Relaxed crystal structures

Mn2AlN (P63/mmc), relaxed in r2SCAN:
{"group": "P6_3/mmc", "cell": {"a": 2.855, "c": 13.149}, "sites": [["Mn", "4f", "1/3", "2/3", 0.0866], ["Al", "2d", "1/3", "2/3", 0.75], ["N", "2a", 0, 0, 0]]}
